Relaxed structures from a DFT study of the (302)[010] symmetric tilt grain boundary in rutile SnO2

They can include metastable forms and reference structures, such as a clean host or a free molecule. Learned potentials proposed many of the starting structures, and made any amorphous part.

One form of the boundary (108 O and 54 Sn atoms), relaxed in r2SCAN:
162
Lattice="4.7596 0 0 0 13.5209 0 2.0549 2.2747 30.7213" pbc="T T T"
Sn 2.38 0 0
O 3.859 8.926 0.14
O 1.448 1.785 0.414
Sn 4.787 10.717 0.607
O 3.284 6.104 0.651
Sn 2.39 7.906 1.147
O 0.936 12.501 1.097
O 3.828 3.291 1.18
Sn 4.754 5.088 1.649
O 1.486 9.703 1.631
O 3.301 0.482 1.782
O 0.912 6.882 2.13
Sn 2.353 2.265 2.186
O 3.84 11.203 2.389
O 1.45 4.052 2.651
O 3.317 8.395 2.941
Sn 4.746 12.968 2.894
O 0.879 1.261 3.235
Sn 2.407 10.198 3.429
O 3.867 5.554 3.454
Sn 4.784 7.348 3.937
O 3.254 2.761 3.964
O 1.414 11.919 3.999
Sn 2.375 4.539 4.436
O 0.949 9.149 4.385
O 3.712 13.52 4.634
O 1.534 6.329 4.871
Sn 4.715 1.839 4.971
O 3.426 10.747 5.222
O 0.938 3.578 5.487
O 3.874 7.827 5.732
Sn 2.383 12.471 5.798
O 1.194 0.556 5.95
Sn 4.863 9.669 6.169
O 3.308 4.885 6.279
Sn 2.457 6.696 6.684
O 4.119 2.153 6.892
O 1.3 11.149 6.934
O 1.413 8.352 7.061
Sn 4.837 4.053 7.39
O 0.86 5.889 7.668
Sn 0.82 0.949 7.893
O 2.589 13.442 7.896
O 4.223 9.643 8.14
O 1.565 2.88 8.348
O 3.198 6.681 8.595
Sn 4.968 7.712 8.597
O 4.926 12.649 8.822
Sn 0.951 10.817 9.1
O 4.376 1.591 9.43
O 4.487 4.385 9.55
O 1.67 8.92 9.599
Sn 3.33 13.458 9.808
O 2.477 11.65 10.217
Sn 0.925 2.906 10.321
O 4.589 7.322 10.537
Sn 3.401 5.711 10.677
O 1.916 1.067 10.764
O 4.846 10.343 11.002
O 2.361 3.984 11.261
Sn 1.071 8.607 11.519
O 4.257 13.093 11.622
O 2.069 6.76 11.832
O 4.843 2.387 12.108
Sn 3.416 11.305 12.057
O 4.37 5.152 12.471
O 2.522 9.537 12.54
Sn 1.008 14.109 12.561
O 1.927 12.317 13.047
Sn 3.38 3.43 13.057
O 4.901 8.028 13.248
O 2.477 1.629 13.559
Sn 1.031 6.204 13.564
O 4.344 10.823 13.845
O 1.949 4.443 14.083
Sn 3.431 9.047 14.313
O 4.883 13.639 14.371
O 2.488 7.245 14.645
O 4.302 2.938 14.861
Sn 1.046 11.848 14.854
Sn 3.407 1.137 15.361
O 4.851 5.732 15.359
O 1.963 10.063 15.362
Sn 5.769 3.948 15.867
O 2.512 12.858 15.861
O 4.326 8.55 16.076
O 1.932 2.156 16.35
Sn 3.384 6.749 16.408
O 4.866 11.353 16.638
O 2.471 4.973 16.876
Sn 5.783 9.591 17.157
O 4.338 14.167 17.162
O 1.913 7.768 17.473
O 4.888 3.479 17.674
Sn 3.435 12.366 17.665
Sn 5.806 1.687 18.16
O 4.292 6.258 18.182
O 2.445 10.643 18.25
O 1.972 13.409 18.613
Sn 3.399 4.49 18.664
O 4.746 9.035 18.889
O 2.557 2.703 19.099
Sn 5.744 7.189 19.202
O 4.453 11.811 19.461
O 1.969 5.453 19.719
Sn 3.414 10.085 20.044
O 4.899 14.728 19.958
O 2.225 8.473 20.184
Sn 5.89 12.889 20.4
O 4.338 4.146 20.505
Sn 3.485 2.337 20.913
O 5.145 6.875 21.123
O 2.328 11.411 21.172
O 2.439 14.205 21.291
Sn 5.863 4.979 21.621
O 1.889 3.147 21.899
Sn 1.847 8.083 22.125
O 3.617 9.114 22.127
O 5.249 12.916 22.373
O 2.591 6.152 22.581
O 4.226 2.353 22.825
Sn 5.994 14.846 22.828
O 5.955 9.907 23.054
Sn 1.977 11.743 23.331
O 5.401 7.444 23.661
O 5.515 4.646 23.787
O 2.696 13.643 23.829
Sn 4.357 9.1 24.038
O 3.506 10.911 24.443
Sn 1.951 6.127 24.553
O 5.621 15.24 24.772
Sn 4.431 3.325 24.924
O 2.94 7.968 24.989
O 5.877 12.217 25.235
O 3.388 5.049 25.499
Sn 2.1 13.956 25.75
O 5.28 9.467 25.85
O 3.102 2.276 26.087
O 5.865 6.647 26.336
Sn 4.44 11.257 26.285
O 5.4 3.876 26.722
Sn 2.031 8.447 26.784
O 3.561 13.035 26.757
Sn 4.407 5.598 27.293
O 2.948 10.242 27.267
O 5.936 14.535 27.486
Sn 2.068 2.828 27.827
O 3.498 7.401 27.781
O 5.365 11.743 28.07
O 2.974 4.593 28.332
Sn 4.461 13.531 28.536
O 5.903 8.913 28.591
O 3.513 15.314 28.939
O 5.329 6.092 29.09
Sn 2.061 10.708 29.072
O 2.987 12.505 29.541
O 5.879 3.294 29.625
Sn 4.424 7.89 29.575
Sn 2.028 5.079 30.115
O 3.53 9.692 30.07
O 5.367 14.01 30.308
O 2.955 6.87 30.582

One form of the boundary (108 O and 54 Sn atoms), relaxed in r2SCAN:
162
Lattice="4.7596 0 0 0 13.5209 0 1.3531 2.2652 30.7099" pbc="T T T"
Sn 2.38 0 0
O 3.871 8.931 0.12
O 1.423 1.776 0.414
O 3.283 6.109 0.648
Sn 0.041 10.71 0.616
Sn 2.404 7.92 1.139
O 0.951 12.492 1.111
O 3.793 3.296 1.164
Sn 4.714 5.081 1.661
O 1.492 9.7 1.653
O 3.312 0.483 1.774
O 0.94 6.853 2.127
Sn 2.343 2.256 2.174
O 3.85 11.2 2.394
O 1.397 4.031 2.645
O 3.358 8.403 2.904
Sn 4.757 12.951 2.906
O 0.888 1.246 3.249
O 3.849 5.549 3.492
Sn 2.445 10.197 3.461
Sn 4.833 7.355 3.904
O 3.194 2.765 3.95
O 1.432 11.925 4.037
Sn 2.266 4.529 4.427
O 0.996 9.149 4.393
O 3.713 13.518 4.617
Sn 4.685 1.826 4.937
O 1.543 6.343 4.939
O 3.432 10.722 5.263
O 0.728 3.63 5.465
O 3.864 7.909 5.599
Sn 2.409 12.458 5.857
O 1.176 0.564 6.115
Sn 4.901 9.612 6.183
O 2.934 4.696 6.363
O 3.788 2.174 6.732
Sn 2.709 6.671 6.697
O 1.222 11.138 6.989
O 1.582 8.261 7.06
Sn 4.591 4.021 7.371
O 4.605 6.133 7.468
O 3.3 12.991 7.663
Sn 4.856 0.816 7.797
O 4.303 9.455 8.148
O 1.134 2.688 8.337
Sn 0.581 7.578 8.686
O 2.135 6.229 8.813
O 0.833 12.893 9.015
Sn 0.849 10.783 9.112
O 3.854 1.498 9.425
O 4.214 4.372 9.49
O 1.648 8.937 9.754
Sn 2.729 13.43 9.787
O 2.501 11.459 10.128
Sn 0.532 2.846 10.303
O 4.256 7.326 10.363
Sn 3.025 5.694 10.615
O 1.576 1.145 10.888
O 4.708 10.393 11.02
O 2.002 3.955 11.215
Sn 0.751 8.592 11.548
O 3.902 13.104 11.546
O 1.716 6.754 11.843
O 4.444 2.384 12.097
Sn 3.179 11.294 12.064
O 3.997 5.151 12.429
O 2.233 9.542 12.549
Sn 0.614 14.109 12.583
Sn 2.982 3.424 13.021
O 1.603 12.308 13.007
O 4.534 8.006 13.222
Sn 0.667 6.181 13.542
O 2.089 1.627 13.589
O 4.052 10.802 13.852
O 1.579 4.435 14.08
Sn 3.093 9.039 14.321
O 4.511 13.599 14.358
O 2.11 7.252 14.645
O 3.945 2.924 14.833
Sn 0.746 11.842 14.846
O 4.465 5.721 15.33
Sn 3.056 1.133 15.355
O 1.648 10.065 15.38
Sn 5.367 3.944 15.864
O 2.168 12.862 15.877
O 4.002 8.534 16.065
O 1.601 2.187 16.352
Sn 3.019 6.747 16.389
O 4.534 11.352 16.63
O 2.06 4.985 16.857
O 4.024 14.159 17.121
Sn 5.446 9.606 17.168
O 1.579 7.781 17.488
O 4.51 3.478 17.702
Sn 3.131 12.362 17.689
Sn 5.499 1.677 18.126
O 3.88 6.245 18.161
O 2.116 10.635 18.28
Sn 2.934 4.492 18.646
O 1.669 13.403 18.613
O 4.397 9.032 18.867
O 2.21 2.682 19.164
Sn 5.362 7.194 19.161
O 4.111 11.831 19.495
O 1.404 5.393 19.69
O 4.537 14.641 19.822
Sn 3.087 10.092 20.095
O 1.856 8.46 20.347
Sn 5.581 12.94 20.407
O 3.611 4.327 20.582
Sn 3.384 2.356 20.923
O 4.464 6.849 20.956
O 1.899 11.414 21.22
O 2.259 14.288 21.285
Sn 5.264 5.003 21.598
O 5.28 2.893 21.695
O 3.977 9.557 21.896
Sn 5.532 8.208 22.024
O 4.978 13.098 22.373
O 1.81 6.331 22.562
Sn 1.256 14.97 22.912
O 2.813 2.796 23.047
O 1.508 9.653 23.242
Sn 1.522 11.765 23.339
O 4.891 4.648 23.721
O 4.53 7.525 23.65
Sn 3.404 9.115 24.013
O 2.324 13.612 23.978
O 3.179 11.09 24.347
Sn 1.212 6.174 24.527
O 4.937 15.222 24.595
Sn 3.703 3.328 24.853
O 2.248 7.877 25.111
O 5.385 12.156 25.245
O 2.681 5.064 25.447
O 4.57 9.443 25.771
Sn 1.427 13.96 25.773
O 2.4 2.268 26.093
O 5.116 6.637 26.317
Sn 3.846 11.257 26.283
O 4.681 3.862 26.673
Sn 1.28 8.431 26.806
O 2.918 13.021 26.76
Sn 3.667 5.589 27.249
O 2.264 10.237 27.218
O 5.225 14.54 27.461
Sn 1.356 2.835 27.804
O 2.754 7.383 27.806
O 4.716 11.755 28.065
O 2.262 4.586 28.316
Sn 3.77 13.53 28.536
O 5.173 8.933 28.583
O 2.8 15.303 28.936
Sn 1.399 10.705 29.049
O 4.62 6.086 29.057
O 2.32 12.49 29.546
O 5.161 3.294 29.599
Sn 3.708 7.866 29.571
Sn 6.072 5.076 30.094
O 2.83 9.677 30.062
O 4.689 14.01 30.295
O 2.242 6.855 30.59

One form of the boundary (108 O and 54 Sn atoms), relaxed in r2SCAN:
162
Lattice="4.7596 0 0 0 13.5209 0 -0.3208 -0.1686 30.4828" pbc="T T T"
Sn 2.38 6.76 0
O 0.92 2.18 0.086
Sn 4.751 3.984 0.476
O 3.327 8.517 0.574
O 1.433 12.874 0.631
O 3.814 5.74 1.023
Sn 2.359 1.122 1.131
O 0.914 10.026 1.314
O 3.317 2.915 1.535
Sn -0.01 11.836 1.682
O 1.451 7.268 1.795
O 3.797 0.081 2.19
O 0.971 4.503 2.202
Sn 2.402 9.011 2.375
O 3.245 10.855 2.688
Sn 0.012 6.246 2.802
O 1.397 1.642 2.884
Sn 2.368 3.436 3.258
O 3.847 7.978 3.44
O 0.968 12.341 3.425
O 3.375 5.163 3.822
Sn -0.012 0.527 3.97
O 1.625 9.475 4.267
O 3.71 2.276 4.369
O 1.057 6.828 4.541
Sn 2.405 11.384 4.51
O 1.245 4.092 4.824
O 4.163 10.37 5.171
O 3.429 13.037 5.158
Sn 0.054 8.448 5.283
Sn 2.365 5.743 5.551
O 0.984 1.158 5.697
Sn 0.019 2.992 5.905
O 1.385 12.041 6.231
O 3.656 7.08 6.341
O 3.306 4.203 6.448
Sn 4.519 11.137 6.992
Sn 2.08 0.269 7.178
O 1.324 5.652 7.345
O 3.103 9.848 7.334
O 0.797 8.467 7.464
O 0.634 2.918 7.698
O 3.624 12.685 7.925
O 2.977 1.875 8.211
Sn 2.238 3.947 8.155
Sn 4.623 6.807 8.266
O 0.895 11.074 8.661
O 1.083 0.312 9.033
O 3.72 5.025 8.992
Sn 2.164 9.524 8.979
O 3.173 7.758 9.411
Sn 4.582 12.407 9.764
O 1.531 3.52 10.016
O 0.82 6.266 10.121
Sn 2.249 1.624 10.18
O 3.482 10.653 10.199
O 1.2 8.978 10.711
O 3.25 -0.057 10.78
Sn -0.112 4.523 10.757
O 3.793 2.652 11.125
Sn 2.231 7.254 11.216
O 0.803 11.825 11.448
O 3.167 5.504 11.778
Sn 4.563 10.055 11.837
O 1.282 1.123 11.929
O 3.635 8.288 12.308
Sn 2.228 12.884 12.482
O 0.728 4.017 12.58
Sn 4.608 2.196 12.972
O 1.272 6.781 13.016
O 3.176 11.119 12.955
O 3.667 0.422 13.482
Sn 2.217 5.026 13.559
O 0.769 9.576 13.61
O 3.137 3.224 14.001
Sn 4.598 7.8 14.088
O 1.287 12.395 14.234
O 3.664 6.036 14.607
O 0.782 1.699 14.743
Sn 2.213 10.605 14.693
O 3.138 8.818 15.132
Sn -0.16 -0.084 15.241
O 1.301 4.535 15.351
O 3.657 11.653 15.74
Sn 2.226 2.747 15.79
O 0.775 7.316 15.876
O 3.152 0.957 16.249
Sn -0.159 5.552 16.395
O 1.302 10.128 16.482
O 3.67 3.777 16.873
Sn 2.222 8.326 16.924
O 0.772 12.93 17.001
O 1.262 2.233 17.528
O 3.167 6.572 17.467
Sn -0.169 11.156 17.511
O 3.71 9.335 17.903
Sn 2.211 0.468 18.001
O 0.804 5.064 18.175
Sn -0.124 3.297 18.646
O 3.157 12.23 18.554
O 1.272 7.848 18.705
O 3.636 1.527 19.035
Sn 2.208 6.099 19.266
O 0.646 10.7 19.358
Sn 4.551 8.829 19.726
O 1.188 13.409 19.703
O 3.239 4.375 19.772
O 0.957 2.7 20.283
Sn 2.19 11.728 20.303
O 3.619 7.086 20.362
O 2.908 9.832 20.467
Sn -0.143 0.946 20.719
O 1.266 5.595 21.071
Sn 2.275 3.828 21.503
O 0.719 8.327 21.491
O 3.356 13.04 21.45
O 3.543 2.278 21.822
Sn -0.184 6.545 22.217
Sn 2.2 9.405 22.327
O 1.462 11.477 22.272
O 0.815 0.667 22.558
O 3.805 10.434 22.785
O 3.642 4.885 23.018
O 1.335 3.504 23.149
O 3.115 7.701 23.138
Sn 2.359 13.083 23.304
Sn -0.08 2.215 23.491
O 1.132 9.149 24.034
O 0.783 6.273 24.142
O 3.054 1.311 24.251
Sn 4.42 10.36 24.578
O 3.454 12.195 24.786
Sn 2.074 7.609 24.932
Sn 4.385 4.904 25.2
O 1.01 0.315 25.325
O 0.276 2.982 25.312
O 3.194 9.261 25.658
O 3.381 6.524 25.942
Sn 2.034 1.969 25.973
O 0.729 11.076 26.114
O 2.814 3.877 26.216
Sn 4.451 12.825 26.513
O 1.064 8.189 26.661
O 0.592 5.375 27.042
O 3.471 1.011 27.058
Sn 2.071 9.916 27.224
O 3.042 11.71 27.599
Sn 4.427 7.107 27.681
O 1.194 2.497 27.795
Sn 2.037 4.341 28.108
O 3.468 8.849 28.281
O 0.641 13.271 28.292
O 2.988 6.084 28.688
Sn 4.449 1.516 28.801
O 1.122 10.437 28.948
O 3.525 3.326 29.169
Sn 2.08 12.23 29.352
O 0.625 7.612 29.46
O 3.006 0.478 29.852
O 1.112 4.836 29.909
Sn -0.312 9.369 30.006
O 3.518 11.173 30.397

One form of the boundary (108 O and 54 Sn atoms), relaxed in r2SCAN:
162
Lattice="4.7596 0 0 0 13.5209 0 0 0 30.5337" pbc="T T T"
Sn 2.38 6.76 0
O 0.916 2.155 0.094
Sn 4.75 3.941 0.534
O 3.311 8.547 0.504
O 1.448 12.875 0.637
O 3.842 5.737 1
Sn 2.374 1.13 1.145
O 0.905 10.049 1.275
O 3.296 2.924 1.595
Sn 4.759 11.862 1.686
O 1.461 7.263 1.779
O 3.816 0.098 2.2
O 0.952 4.449 2.279
Sn 2.389 9.041 2.285
O 3.27 10.851 2.693
Sn 0.023 6.206 2.771
O 1.421 1.622 2.91
O 3.846 7.981 3.303
Sn 2.351 3.406 3.386
O 0.958 12.329 3.453
O 3.331 5.206 3.793
Sn 0.012 0.56 3.988
O 1.642 9.457 4.205
O 3.768 2.317 4.421
O 1.046 6.819 4.5
Sn 2.437 11.372 4.52
O 1.315 3.994 5.04
Sn 4.752 8.484 5.048
O 3.359 13.113 5.109
O 4.189 10.396 5.224
Sn 2.401 5.796 5.534
O 0.94 1.082 5.762
Sn 4.701 2.849 6.153
O 1.469 11.924 6.242
O 3.73 7.23 6.299
O 3.539 4.465 6.498
Sn 2.346 0.191 6.979
Sn 4.754 10.888 7.154
O 1.469 5.869 7.379
O 3.141 9.862 7.396
O 3.217 1.953 7.524
O 0.837 8.713 7.743
O 0.761 3.101 7.871
O 3.849 12.629 7.888
Sn 2.374 4.128 8.113
Sn 4.726 6.952 8.288
O 1.159 11.225 8.769
O 1.35 0.469 8.967
O 3.849 5.164 9.025
Sn 2.321 9.61 9.114
O 3.32 7.842 9.505
Sn 0.021 12.557 9.733
O 1.809 3.636 10.043
Sn 2.372 1.723 10.219
O 0.979 6.353 10.158
O 3.695 10.755 10.227
Sn 0.058 4.612 10.747
O 3.426 0.059 10.767
O 1.389 9.077 10.846
O 4.022 2.696 11.061
Sn 2.391 7.321 11.279
O 0.951 11.966 11.474
O 3.338 5.569 11.814
Sn 4.731 10.167 11.881
O 1.466 1.22 11.964
O 3.801 8.382 12.357
Sn 2.403 12.966 12.496
O 0.89 4.09 12.574
Sn 0.009 2.281 12.982
O 3.332 11.209 12.988
O 1.436 6.858 13.067
O 3.841 0.502 13.488
Sn 2.379 5.102 13.581
O 0.916 9.684 13.672
O 3.285 3.288 13.992
Sn 4.754 7.891 14.122
O 1.462 12.497 14.266
O 3.828 6.114 14.63
Sn 2.371 10.701 14.733
O 0.932 1.786 14.763
O 3.296 8.915 15.173
Sn 0 0 15.267
O 1.464 4.606 15.361
Sn 2.389 2.82 15.801
O 3.828 11.734 15.771
O 0.931 7.407 15.904
O 3.297 1.024 16.267
Sn 0.005 5.63 16.412
O 1.474 10.233 16.542
O 3.844 3.837 16.862
Sn 2.381 8.419 16.953
O 0.919 13.019 17.046
O 1.428 2.311 17.546
O 3.324 6.663 17.467
Sn 4.75 11.24 17.552
Sn 2.357 0.555 18.038
O 3.87 9.431 17.96
O 0.959 5.139 18.176
O 3.294 12.301 18.57
Sn 0.029 3.354 18.653
O 1.422 7.952 18.72
O 3.809 1.555 19.059
Sn 2.368 6.2 19.255
O 0.737 10.825 19.472
O 3.371 4.444 19.688
Sn 4.702 8.909 19.787
O 1.334 13.462 19.766
O 1.065 2.766 20.307
Sn 2.388 11.798 20.315
O 3.78 7.168 20.376
O 2.951 9.885 20.491
Sn 4.739 0.964 20.801
O 1.439 5.679 21.029
Sn 2.438 3.911 21.42
O 0.911 8.357 21.508
O 3.41 13.052 21.566
O 3.601 2.296 21.765
Sn 0.034 6.569 22.246
Sn 2.386 9.393 22.42
O 0.911 0.892 22.646
O 3.998 10.419 22.663
O 3.922 4.807 22.791
O 1.543 11.568 23.01
O 1.618 3.659 23.137
O 3.291 7.652 23.155
Sn 0.006 2.633 23.38
Sn 2.414 13.329 23.554
O 1.221 9.056 24.035
O 1.03 6.291 24.234
O 3.291 1.597 24.292
Sn 0.059 10.671 24.38
O 3.819 12.439 24.772
Sn 2.359 7.725 25
O 0.571 3.125 25.31
O 1.4 0.408 25.425
Sn 0.008 5.037 25.485
O 3.445 9.527 25.494
Sn 2.322 2.149 26.014
O 3.713 6.702 26.034
O 0.991 11.204 26.113
O 3.117 4.064 26.328
Sn 4.748 12.961 26.546
O 1.429 8.315 26.741
O 3.801 1.191 27.081
Sn 2.408 10.115 27.148
O 0.914 5.54 27.23
O 3.339 11.899 27.624
O 1.49 2.67 27.841
Sn 4.737 7.315 27.763
Sn 2.37 4.479 28.249
O 3.807 9.072 28.255
O 0.944 13.423 28.334
Sn 0.001 1.659 28.848
O 3.298 6.258 28.755
O 1.464 10.597 28.939
O 3.854 3.472 29.259
Sn 2.385 12.39 29.389
O 0.918 7.784 29.533
O 3.311 0.646 29.896
O 1.448 4.974 30.03
Sn 0.009 9.58 30
O 3.844 11.366 30.44
